Relaxed structures from a DFT study of B on Ga's site at the intrinsic stacking fault on (111) in GaAs (F-43m)

They can include metastable forms, forms that only their symmetry keeps from distorting, and reference structures, such as a clean host or a free molecule. Many lattices were held, and may come from another functional. Learned potentials proposed many of the starting structures, and made any amorphous part.

A periodic cell with the fault and a point defect at one site (96 As, 1 B and 95 Ga atoms), relaxed in r2SCAN:
192
Lattice="12.0318 -6.9465 0 0 13.8931 0 0 0 26.2312" pbc="T T T"
As 6.017 -3.474 2.445
As 10.022 -3.471 2.435
As -0.001 0 2.438
As 4.011 0 2.437
As 8.023 -0.001 2.445
As 2.005 3.474 2.437
As 6.02 3.475 2.436
As 10.025 3.472 2.445
As 0 6.948 2.445
As 4.01 6.948 2.445
As 8.02 6.945 2.445
As 2.005 10.415 2.435
Ga 8.024 -4.633 3.269
Ga 12.027 -4.628 3.252
Ga 6.015 -1.157 3.263
Ga 10.03 -1.159 3.269
Ga 4.015 2.318 3.252
Ga 8.019 2.313 3.269
Ga 2.006 5.788 3.263
Ga 6.013 5.788 3.269
Ga 10.027 5.789 3.263
Ga 0 9.265 3.269
Ga 4.011 9.266 3.269
Ga 2.005 12.73 3.252
As 12.027 -4.628 5.709
As 6.016 -1.158 5.722
As 10.033 -1.161 5.73
As 4.015 2.318 5.709
As 8.015 2.31 5.731
As 12.03 2.323 5.73
As 2.005 5.789 5.722
As 6.008 5.786 5.73
As 10.025 5.788 5.722
As 4.011 9.27 5.73
As 8.027 9.257 5.73
As 2.005 12.73 5.709
Ga 8.022 -2.316 6.54
Ga 2.005 1.158 6.496
Ga 10.026 1.157 6.547
Ga 8.019 4.63 6.54
Ga 2.005 8.106 6.54
Ga 6.015 8.104 6.547
Ga 10.037 -5.795 6.554
Ga 4.01 -2.303 6.554
Ga 6.005 1.152 6.555
Ga 0.01 4.625 6.554
Ga 4 4.624 6.555
Ga 0 11.59 6.554
As 2.005 1.158 8.942
As 10.049 -5.797 9.017
As 4.006 -2.292 9.017
As 8.019 -2.315 8.994
As 5.992 1.149 9.018
As 10.026 1.157 9.005
As 0.018 4.615 9.017
As 3.991 4.615 9.018
As 8.023 4.632 8.994
As 2.005 8.102 8.994
As 6.015 8.104 9.005
As 0.004 11.601 9.017
Ga 6.01 -3.466 9.821
Ga 10.026 -3.473 9.812
Ga 8.011 0.001 9.821
Ga 6.016 3.474 9.813
Ga 10.033 3.48 9.82
Ga 0.003 6.938 9.821
Ga 4.007 6.937 9.821
Ga 8.031 6.948 9.82
Ga 2.005 10.419 9.812
Ga 0.05 0.029 9.871
Ga 3.96 0.028 9.871
Ga 2.005 3.416 9.872
As 10.011 -3.465 12.276
As 5.975 -3.438 12.287
As 7.969 0.017 12.287
As 6.03 3.482 12.277
As 10.067 3.508 12.286
As 0.01 6.894 12.287
As 3.999 6.894 12.287
As 8.072 6.964 12.286
As 2.005 10.402 12.276
As 0.234 0.135 12.366
As 3.775 0.135 12.366
As 2.005 3.203 12.366
Ga 10.109 -5.771 13.106
Ga 3.952 -2.254 13.106
Ga 8.004 -2.307 13.106
B 2.003 1.157 13.088
Ga 5.932 1.176 13.106
Ga 10.025 1.157 13.098
Ga 0.024 4.549 13.106
Ga 3.985 4.549 13.106
Ga 8.037 4.64 13.105
Ga 2.004 8.085 13.106
Ga 6.015 8.104 13.098
Ga 0.057 11.639 13.106
As 2.006 1.158 15.28
As 10.029 -5.785 15.568
As 8.022 -2.315 15.571
As 12.03 -2.319 15.568
As 6.014 1.161 15.567
As 10.026 1.158 15.564
As 4.013 4.628 15.568
As 8.022 4.631 15.571
As 2.006 8.104 15.571
As 6.016 8.104 15.564
As 0.004 11.578 15.568
As 4.008 11.577 15.567
Ga 0.039 0.022 16.311
Ga 3.974 0.022 16.311
Ga 2.006 3.431 16.311
Ga 6.016 -3.473 16.385
Ga 10.028 -3.473 16.392
Ga 8.021 0.001 16.385
Ga 6.017 3.474 16.391
Ga 10.028 3.474 16.385
Ga 0 6.946 16.385
Ga 4.012 6.946 16.385
Ga 8.023 6.948 16.385
Ga 2.006 10.421 16.392
As 10.027 -3.473 18.845
As 0.024 0.014 18.785
As 3.987 0.014 18.786
As 8.019 0.004 18.839
As 12.03 -0.004 18.838
As 2.006 3.446 18.786
As 6.017 3.474 18.845
As 10.032 3.473 18.838
As 4.013 6.943 18.839
As 8.024 6.951 18.838
As 2.006 10.419 18.845
As 6.012 10.42 18.838
Ga 2.006 -1.151 19.646
Ga 5.997 -1.147 19.628
Ga 0.006 2.313 19.646
Ga 4.006 2.313 19.646
Ga 2.006 5.767 19.627
Ga 10.047 5.8 19.627
Ga 8.02 -4.627 19.66
Ga 10.023 -1.157 19.66
Ga 8.024 2.319 19.66
Ga 6.021 5.789 19.66
Ga 0.003 9.259 19.66
Ga 4.01 9.259 19.661
As 8.02 -4.63 22.117
As 2.006 -1.155 22.107
As 6.006 -1.152 22.094
As 10.025 -1.157 22.117
As 0.003 2.314 22.106
As 4.009 2.314 22.107
As 8.024 2.317 22.117
As 2.006 5.777 22.094
As 6.018 5.79 22.117
As 10.037 5.795 22.093
As 0.001 9.26 22.117
As 4.011 9.26 22.117
Ga 10.029 -5.788 22.93
Ga 4.01 -2.314 22.93
Ga 8.013 -2.31 22.926
Ga 2.006 1.158 22.933
Ga 6.015 1.159 22.93
Ga 10.027 1.158 22.939
Ga 0.001 4.629 22.93
Ga 4.011 4.629 22.93
Ga 8.031 4.636 22.926
Ga 2.006 8.094 22.926
Ga 6.016 8.105 22.939
Ga 0.002 11.579 22.93
As 10.026 -5.789 25.39
As 4.011 -2.316 25.39
As 8.016 -2.313 25.387
As 2.005 1.158 25.391
As 6.016 1.158 25.39
As 10.026 1.158 25.397
As 0 4.631 25.39
As 4.011 4.631 25.39
As 8.026 4.634 25.387
As 2.005 8.098 25.387
As 6.016 8.104 25.397
As 0 11.578 25.39
Ga 6.015 -3.473 26.216
Ga 10.023 -3.471 26.206
Ga 0 0 26.212
Ga 4.011 0 26.211
Ga 8.021 0 26.216
Ga 2.006 3.474 26.211
Ga 6.02 3.475 26.207
Ga 10.027 3.474 26.216
Ga 0 6.946 26.216
Ga 4.011 6.946 26.216
Ga 8.022 6.947 26.216
Ga 2.005 10.416 26.206

A periodic cell with the fault and a point defect at one site (96 As, 1 B and 95 Ga atoms), relaxed in r2SCAN:
192
Lattice="12.0318 -6.9465 0 0 13.8931 0 0 0 26.2312" pbc="T T T"
As 10.028 -3.471 2.447
As 0 0 2.44
As 4.013 -0.002 2.447
As 8.022 0 2.44
As 2.005 3.476 2.447
As 10.024 3.472 2.447
As 4.011 6.946 2.44
As 8.02 6.945 2.447
As 2.008 10.419 2.447
As 6.031 -3.482 2.459
As 6.001 3.464 2.459
As 0.001 6.964 2.459
Ga 8.041 -4.642 3.294
Ga 2.006 -1.158 3.259
Ga 6.021 -1.162 3.265
Ga 10.029 -1.152 3.265
Ga 0.001 2.315 3.259
Ga 3.993 2.305 3.294
Ga 8.016 2.314 3.265
Ga 2.005 5.794 3.265
Ga 6.012 5.785 3.265
Ga 10.027 5.789 3.259
Ga 0.001 9.283 3.294
Ga 4.017 9.26 3.265
As 2.007 -1.159 5.716
As 6.024 -1.163 5.721
As 10.028 -1.149 5.722
As 0.001 2.317 5.716
As 8.013 2.311 5.722
As 2.005 5.798 5.722
As 6.008 5.783 5.722
As 10.026 5.788 5.716
As 4.019 9.258 5.722
As 8.058 -4.652 5.764
As 3.975 2.294 5.764
As 0.001 9.303 5.764
Ga 4.014 -2.317 6.529
Ga 8.031 -2.322 6.544
Ga 6.006 1.153 6.544
Ga 10.029 1.17 6.544
Ga 0.001 4.634 6.53
Ga 4.002 4.624 6.544
Ga 8.019 4.629 6.529
Ga 2.005 8.116 6.544
Ga 6.027 8.1 6.544
Ga 10.077 -5.818 6.596
Ga 1.956 1.129 6.597
Ga 0.001 11.635 6.596
As 4.022 -2.323 8.981
As 8.063 -2.347 8.996
As 5.968 1.137 8.996
As 10.034 1.209 8.996
As 0 4.644 8.981
As 3.969 4.599 8.996
As 8.01 4.624 8.981
As 6.065 8.085 8.996
As 1.999 8.155 8.996
As 10.258 -5.923 9.078
As 1.773 1.024 9.079
As 0 11.845 9.078
Ga 6.033 -3.482 9.806
Ga 10.083 -3.536 9.813
B 0 0 9.798
Ga 3.929 -0.018 9.813
Ga 8.022 0 9.811
Ga 1.949 3.411 9.813
Ga 6 3.464 9.806
Ga 10.053 3.554 9.813
Ga 4.012 6.946 9.811
Ga 8.104 6.929 9.813
Ga 0.001 6.965 9.806
Ga 1.98 10.5 9.813
As 0.001 0 11.993
As 6.015 -3.473 12.272
As 10.029 -3.473 12.274
As 4.01 -0.003 12.274
As 8.021 0 12.277
As 2.003 3.474 12.274
As 6.017 3.473 12.272
As 10.024 3.474 12.274
As 0 6.945 12.272
As 4.011 6.946 12.277
As 8.022 6.944 12.274
As 2.008 10.421 12.274
Ga 10.062 -5.81 13.024
Ga 1.97 1.137 13.024
Ga 0 11.618 13.023
Ga 4.01 -2.316 13.1
Ga 8.019 -2.318 13.098
Ga 6.015 1.16 13.098
Ga 10.029 1.156 13.098
Ga 0 4.63 13.101
Ga 4.013 4.629 13.098
Ga 8.021 4.631 13.101
Ga 2.002 8.103 13.098
Ga 6.016 8.107 13.099
As 10.049 -5.801 15.512
As 1.984 1.145 15.512
As 0.001 11.602 15.512
As 4.014 -2.318 15.564
As 8.024 -2.318 15.565
As 6.013 1.156 15.565
As 10.027 1.161 15.565
As 0 4.635 15.565
As 4.008 4.629 15.565
As 8.018 4.629 15.565
As 2.005 8.108 15.565
As 6.02 8.103 15.565
Ga 6.019 -3.475 16.387
Ga 10.032 -3.488 16.365
Ga 0.001 0 16.385
Ga 3.996 0.003 16.365
Ga 8.022 0 16.386
Ga 2.001 3.459 16.365
Ga 6.014 3.472 16.387
Ga 10.038 3.485 16.365
Ga 0.001 6.95 16.387
Ga 4.011 6.947 16.386
Ga 8.037 6.95 16.365
Ga 1.996 10.431 16.365
As 6.015 -3.473 18.842
As 10.027 -3.481 18.827
As 0 0 18.84
As 4.004 0.003 18.827
As 8.021 0 18.841
As 2.005 3.465 18.827
As 6.016 3.473 18.842
As 10.033 3.477 18.827
As 0 6.946 18.842
As 4.011 6.946 18.841
As 8.028 6.95 18.827
As 1.999 10.424 18.827
Ga 8.023 -4.632 19.658
Ga 2.005 -1.158 19.659
Ga 6.01 -1.155 19.654
Ga 10.027 -1.164 19.654
Ga 0 2.315 19.659
Ga 4.009 2.315 19.658
Ga 8.027 2.319 19.654
Ga 2.005 5.782 19.654
Ga 6.022 5.792 19.654
Ga 10.026 5.789 19.659
Ga 0 9.264 19.658
Ga 4.005 9.265 19.654
As 8.021 -4.631 22.116
As 2.006 -1.159 22.119
As 6.013 -1.157 22.115
As 10.027 -1.161 22.115
As 0 2.317 22.119
As 4.01 2.315 22.116
As 8.024 2.317 22.115
As 2.005 5.786 22.115
As 6.018 5.79 22.115
As 10.025 5.788 22.119
As 0 9.263 22.116
As 4.008 9.264 22.115
Ga 10.026 -5.789 22.939
Ga 4.012 -2.316 22.944
Ga 8.02 -2.316 22.936
Ga 2.005 1.158 22.939
Ga 6.017 1.159 22.936
Ga 10.028 1.156 22.936
Ga 0 4.632 22.944
Ga 4.012 4.631 22.936
Ga 8.02 4.63 22.944
Ga 2.005 8.103 22.936
Ga 6.015 8.106 22.936
Ga 0 11.578 22.939
As 10.026 -5.788 25.397
As 4.015 -2.318 25.405
As 8.021 -2.316 25.395
As 2.006 1.158 25.397
As 6.016 1.158 25.395
As 10.027 1.158 25.395
As 0 4.635 25.405
As 4.011 4.631 25.395
As 8.018 4.629 25.405
As 2.005 8.104 25.395
As 6.016 8.104 25.395
As 0 11.577 25.397
Ga 6.023 -3.477 26.227
Ga 10.026 -3.473 26.219
Ga 0 0 26.215
Ga 4.012 0.001 26.219
Ga 8.022 0 26.214
Ga 2.007 3.474 26.219
Ga 6.01 3.469 26.227
Ga 10.027 3.472 26.219
Ga 4.011 6.946 26.214
Ga 8.021 6.947 26.219
Ga 0.001 6.954 26.227
Ga 2.006 10.419 26.219

A periodic cell with the fault and a point defect at one site (96 As, 1 B and 95 Ga atoms), relaxed in r2SCAN:
192
Lattice="12.0318 -6.9465 0 0 13.8931 0 0 0 26.2312" pbc="T T T"
As 6.011 -3.47 2.429
As 10.027 -3.473 2.432
As 0 0 2.435
As 4.011 0 2.432
As 8.022 0 2.441
As 2.006 3.473 2.432
As 6.022 3.476 2.429
As 10.027 3.473 2.432
As 0.001 6.94 2.429
As 4.011 6.947 2.441
As 8.021 6.947 2.432
As 2.006 10.42 2.432
Ga 8.018 -4.629 3.249
Ga 4.015 2.318 3.249
Ga 0.001 9.258 3.249
Ga 2.007 -1.158 3.254
Ga 6.015 -1.158 3.26
Ga 10.028 -1.159 3.26
Ga 0.001 2.317 3.254
Ga 8.023 2.317 3.26
Ga 2.005 5.788 3.26
Ga 6.018 5.789 3.26
Ga 10.026 5.788 3.254
Ga 4.011 9.264 3.26
As 8.017 -4.629 5.709
As 2.007 -1.159 5.712
As 6.016 -1.159 5.721
As 10.028 -1.157 5.721
As 0 2.317 5.712
As 4.015 2.318 5.709
As 8.021 2.316 5.721
As 2.004 5.789 5.721
As 6.017 5.787 5.721
As 10.025 5.788 5.713
As 0 9.257 5.709
As 4.012 9.263 5.721
Ga 10.023 -5.787 6.525
Ga 4.009 -2.314 6.544
Ga 8.024 -2.316 6.541
Ga 2.01 1.16 6.524
Ga 6.015 1.156 6.542
Ga 10.027 1.16 6.542
Ga 0.001 4.629 6.545
Ga 4.009 4.63 6.542
Ga 8.024 4.632 6.545
Ga 2.006 8.107 6.542
Ga 6.018 8.103 6.542
Ga 0.001 11.573 6.525
As 10.023 -5.787 8.98
As 4.007 -2.314 9.005
As 8.026 -2.318 9.001
As 2.009 1.16 8.98
As 6.011 1.154 9.001
As 10.026 1.163 9.001
As 0 4.626 9.005
As 4.006 4.628 9.001
As 8.025 4.633 9.005
As 2.006 8.11 9.001
As 6.021 8.101 9.001
As 0 11.573 8.98
Ga 6.016 -3.473 9.82
Ga 10.029 -3.484 9.835
Ga 0.001 0 9.776
Ga 4.001 0.003 9.835
Ga 8.022 0 9.824
Ga 2.003 3.463 9.835
Ga 6.016 3.473 9.82
Ga 10.035 3.481 9.835
Ga 0 6.947 9.82
Ga 4.011 6.946 9.824
Ga 8.032 6.95 9.835
Ga 1.998 10.427 9.835
As 0 0 12.235
As 6.016 -3.474 12.286
As 10.03 -3.499 12.311
As 3.987 0.009 12.311
As 8.021 0 12.295
As 2.001 3.448 12.311
As 6.016 3.473 12.286
As 10.046 3.489 12.311
As 0 6.946 12.286
As 4.011 6.946 12.295
As 8.045 6.955 12.311
As 1.986 10.435 12.311
Ga 4.01 -2.316 13.111
Ga 8.026 -2.323 13.114
Ga 6.007 1.156 13.114
Ga 10.03 1.165 13.114
Ga 0 4.63 13.111
Ga 4.005 4.623 13.114
Ga 8.021 4.631 13.111
Ga 2.001 8.111 13.114
Ga 6.025 8.103 13.114
Ga 10.077 -5.819 13.168
Ga 1.954 1.128 13.167
Ga 0 11.635 13.167
As 4.021 -2.322 15.576
As 8.059 -2.349 15.579
As 5.969 1.142 15.579
As 10.038 1.207 15.579
As 0 4.642 15.576
As 3.974 4.597 15.579
As 8.012 4.625 15.576
As 6.065 8.089 15.579
As 1.996 8.153 15.579
As 10.26 -5.924 15.663
As 1.774 1.023 15.663
As 0.001 11.846 15.663
Ga 6.03 -3.481 16.393
Ga 10.077 -3.538 16.394
B 0.002 0 16.389
Ga 3.93 -0.012 16.395
Ga 8.022 0 16.386
Ga 1.956 3.408 16.395
Ga 6.003 3.465 16.393
Ga 10.058 3.549 16.394
Ga 4.012 6.946 16.386
Ga 8.104 6.935 16.394
Ga 0.001 6.962 16.393
Ga 1.975 10.495 16.394
As 0 0 18.556
As 6.019 -3.475 18.845
As 10.027 -3.475 18.842
As 4.009 0 18.843
As 8.021 -0.001 18.839
As 2.006 3.472 18.843
As 6.013 3.471 18.845
As 10.027 3.473 18.842
As 0 6.949 18.845
As 4.011 6.946 18.839
As 8.022 6.947 18.842
As 2.004 10.42 18.842
Ga 1.968 -1.136 19.582
Ga 0 2.273 19.582
Ga 10.063 5.81 19.582
Ga 8.024 -4.632 19.662
Ga 6.017 -1.159 19.657
Ga 10.028 -1.157 19.657
Ga 4.009 2.314 19.662
Ga 8.021 2.315 19.657
Ga 2.005 5.79 19.657
Ga 6.016 5.787 19.657
Ga 0 9.264 19.662
Ga 4.012 9.262 19.657
As 8.022 -4.632 22.117
As 6.014 -1.155 22.112
As 10.025 -1.161 22.112
As 1.981 -1.144 22.058
As 0 2.287 22.059
As 4.01 2.315 22.118
As 8.025 2.315 22.112
As 2.008 5.785 22.112
As 6.018 5.792 22.112
As 10.051 5.803 22.059
As 0 9.263 22.117
As 4.007 9.262 22.112
Ga 10.033 -5.792 22.921
Ga 3.991 -2.304 22.9
Ga 8.018 -2.316 22.934
Ga 1.999 1.154 22.921
Ga 6.018 1.161 22.934
Ga 10.029 1.155 22.934
Ga 0.001 4.609 22.901
Ga 4.015 4.631 22.934
Ga 8.041 4.642 22.901
Ga 2.004 8.102 22.934
Ga 6.015 8.107 22.934
Ga 0 11.585 22.921
As 10.03 -5.79 25.381
As 4.001 -2.31 25.366
As 8.02 -2.315 25.39
As 2.003 1.156 25.381
As 6.018 1.159 25.391
As 10.027 1.156 25.391
As 0 4.619 25.367
As 4.013 4.632 25.391
As 8.032 4.637 25.367
As 2.006 8.102 25.39
As 6.015 8.105 25.39
As 0 11.581 25.381
Ga 6.007 -3.468 26.199
Ga 10.028 -3.475 26.203
Ga 0.001 0 26.209
Ga 4.009 0 26.203
Ga 8.022 0 26.213
Ga 2.005 3.471 26.203
Ga 6.026 3.479 26.199
Ga 10.029 3.475 26.204
Ga 0.001 6.936 26.199
Ga 4.011 6.947 26.213
Ga 8.024 6.947 26.203
Ga 2.005 10.422 26.203

A periodic cell with the fault and a point defect at one site (96 As, 1 B and 95 Ga atoms), relaxed in r2SCAN:
192
Lattice="12.0318 -6.9465 0 0 13.8931 0 0 0 26.2312" pbc="T T T"
As 10.028 -3.474 2.433
As 0.025 0.014 2.377
As 3.987 0.014 2.377
As 8.02 0.003 2.43
As 2.006 3.445 2.377
As 6.016 3.473 2.434
As 10.031 3.474 2.43
As -0.001 6.943 2.43
As 4.013 6.943 2.43
As 8.024 6.949 2.43
As 2.006 10.42 2.433
As 6.013 10.42 2.43
Ga 2.006 -1.151 3.238
Ga 5.998 -1.147 3.22
Ga 0.007 2.312 3.238
Ga 4.006 2.312 3.238
Ga 2.006 5.767 3.22
Ga 10.047 5.8 3.22
Ga 8.021 -4.628 3.251
Ga 10.025 -1.158 3.251
Ga 8.023 2.318 3.252
Ga 6.02 5.788 3.251
Ga 0.003 9.26 3.251
Ga 4.01 9.26 3.251
As 8.021 -4.63 5.708
As 2.006 -1.155 5.699
As 6.007 -1.152 5.686
As 10.026 -1.157 5.708
As 0.003 2.314 5.699
As 4.009 2.314 5.698
As 8.023 2.317 5.708
As 2.006 5.778 5.686
As 6.018 5.79 5.708
As 10.037 5.795 5.686
As 0.001 9.261 5.708
As 4.011 9.261 5.708
Ga 10.03 -5.788 6.522
Ga 4.01 -2.313 6.522
Ga 8.014 -2.311 6.517
Ga 2.006 1.158 6.526
Ga 6.015 1.158 6.522
Ga 10.028 1.158 6.531
Ga 0.002 4.629 6.522
Ga 4.011 4.629 6.522
Ga 8.03 4.636 6.518
Ga 2.006 8.095 6.517
Ga 6.017 8.105 6.531
Ga 0.003 11.58 6.522
As 10.028 -5.789 8.98
As 4.012 -2.315 8.98
As 8.018 -2.313 8.977
As 2.006 1.158 8.983
As 6.016 1.158 8.981
As 10.027 1.158 8.988
As 0.001 4.632 8.981
As 4.011 4.631 8.981
As 8.025 4.633 8.977
As 2.006 8.101 8.977
As 6.017 8.105 8.988
As 0 11.579 8.98
Ga 6.017 -3.471 9.812
Ga 10.026 -3.472 9.803
Ga 0.001 0.001 9.81
Ga 4.012 0 9.809
Ga 8.021 -0.001 9.811
Ga 2.006 3.474 9.809
Ga 6.019 3.475 9.804
Ga 10.027 3.475 9.811
Ga 0.003 6.947 9.812
Ga 4.01 6.947 9.811
Ga 8.023 6.946 9.811
Ga 2.006 10.419 9.803
As 6.018 -3.471 12.283
As 10.027 -3.474 12.275
As -0.001 0 12.28
As 4.012 0 12.28
As 8.021 -0.003 12.283
As 2.005 3.475 12.28
As 6.015 3.473 12.276
As 10.024 3.476 12.283
As 0.003 6.948 12.283
As 4.008 6.948 12.283
As 8.022 6.944 12.283
As 2.005 10.421 12.275
Ga 10.026 -5.788 13.109
Ga 8.026 -2.319 13.117
Ga 12.03 -2.316 13.109
Ga 2.005 1.158 13.104
Ga 6.016 1.159 13.109
Ga 10.026 1.158 13.107
Ga 4.011 4.631 13.109
Ga 8.015 4.628 13.118
Ga 2.005 8.111 13.117
Ga 6.016 8.104 13.107
Ga 0.001 11.577 13.109
Ga 4.009 11.577 13.109
As 4.013 -2.316 15.58
As 8.036 -2.324 15.591
As 2.006 1.158 15.573
As 6.017 1.156 15.58
As 10.026 1.158 15.575
As 0.001 4.633 15.58
As 4.01 4.633 15.58
As 8.006 4.622 15.592
As 12.029 4.631 15.579
As 2.006 8.122 15.591
As 6.016 8.104 15.575
As 10.025 8.103 15.58
Ga 6.022 -3.474 16.4
Ga 10.046 -3.484 16.428
Ga 0.001 0 16.394
Ga 4.011 0 16.394
Ga 8.025 -0.004 16.4
Ga 2.006 3.473 16.395
Ga 5.997 3.463 16.428
Ga 10.022 3.472 16.4
Ga 8.018 6.943 16.4
Ga 0.002 6.952 16.4
Ga 4.009 6.952 16.4
Ga 2.006 10.441 16.427
As 12.03 6.945 18.849
As 6.023 -3.476 18.855
As 10.062 -3.495 18.897
As 4.012 -0.001 18.85
As 8.027 -0.006 18.855
As 2.005 3.474 18.85
As 5.979 3.452 18.897
As 10.018 3.47 18.855
As 8.015 6.941 18.855
As 0.001 6.954 18.855
As 4.009 6.954 18.855
As 2.005 10.461 18.896
Ga 8.031 -4.635 19.676
Ga 6.018 -1.159 19.667
Ga 10.035 -1.165 19.675
Ga 2.005 -1.1 19.73
Ga 0.051 2.286 19.73
Ga 3.96 2.286 19.73
Ga 8.011 2.311 19.676
Ga 2.005 5.791 19.667
Ga 6.007 5.782 19.676
Ga 10.025 5.788 19.667
Ga 0.002 9.272 19.675
Ga 4.009 9.273 19.675
As 8.067 -4.649 22.129
As 6.024 -1.163 22.121
As 10.065 -1.189 22.129
As 7.975 2.297 22.129
As 2.006 5.798 22.121
As 5.978 5.757 22.129
As 10.018 5.783 22.121
As 0.008 9.31 22.129
As 4.003 9.31 22.129
As 2.005 -0.893 22.215
As 0.23 2.182 22.215
As 3.78 2.182 22.215
Ga 10.108 -5.8 22.942
Ga 8.036 -2.323 22.935
Ga 3.981 -2.24 22.942
Ga 5.936 1.146 22.943
B 2.006 1.157 22.937
Ga 10.027 1.158 22.937
Ga 0.051 4.567 22.942
Ga 3.961 4.566 22.942
Ga 8.007 4.623 22.936
Ga 2.006 8.12 22.936
Ga 6.016 8.104 22.937
Ga 0.031 11.653 22.942
As 2.005 1.157 25.107
As 10.027 -5.789 25.391
As 4.011 -2.316 25.391
As 8.024 -2.317 25.391
As 6.016 1.157 25.391
As 10.027 1.157 25.39
As 0.001 4.63 25.391
As 4.011 4.63 25.391
As 8.019 4.629 25.391
As 2.006 8.107 25.391
As 6.016 8.104 25.39
As 0 11.577 25.391
Ga 0.037 0.021 26.132
Ga 3.975 0.021 26.131
Ga 2.006 3.431 26.132
Ga 6.018 -3.473 26.207
Ga 10.029 -3.474 26.209
Ga 8.022 -0.002 26.206
Ga 6.015 3.472 26.21
Ga 10.025 3.473 26.206
Ga 0.002 6.948 26.207
Ga 4.01 6.947 26.206
Ga 8.021 6.945 26.206
Ga 2.006 10.422 26.209
